Relaxed crystal structures

MgSc2Te4 (Fd-3m), relaxed in HSEsol:
{"group": "Fd-3m", "origin": 2, "cell": {"a": 11.986}, "sites": [["Mg", "8a", 0.125, 0.125, 0.125], ["Sc", "16d", 0.5, 0.5, 0.5], ["Te", "32e", 0.2578, 0.2578, 0.2578]]}
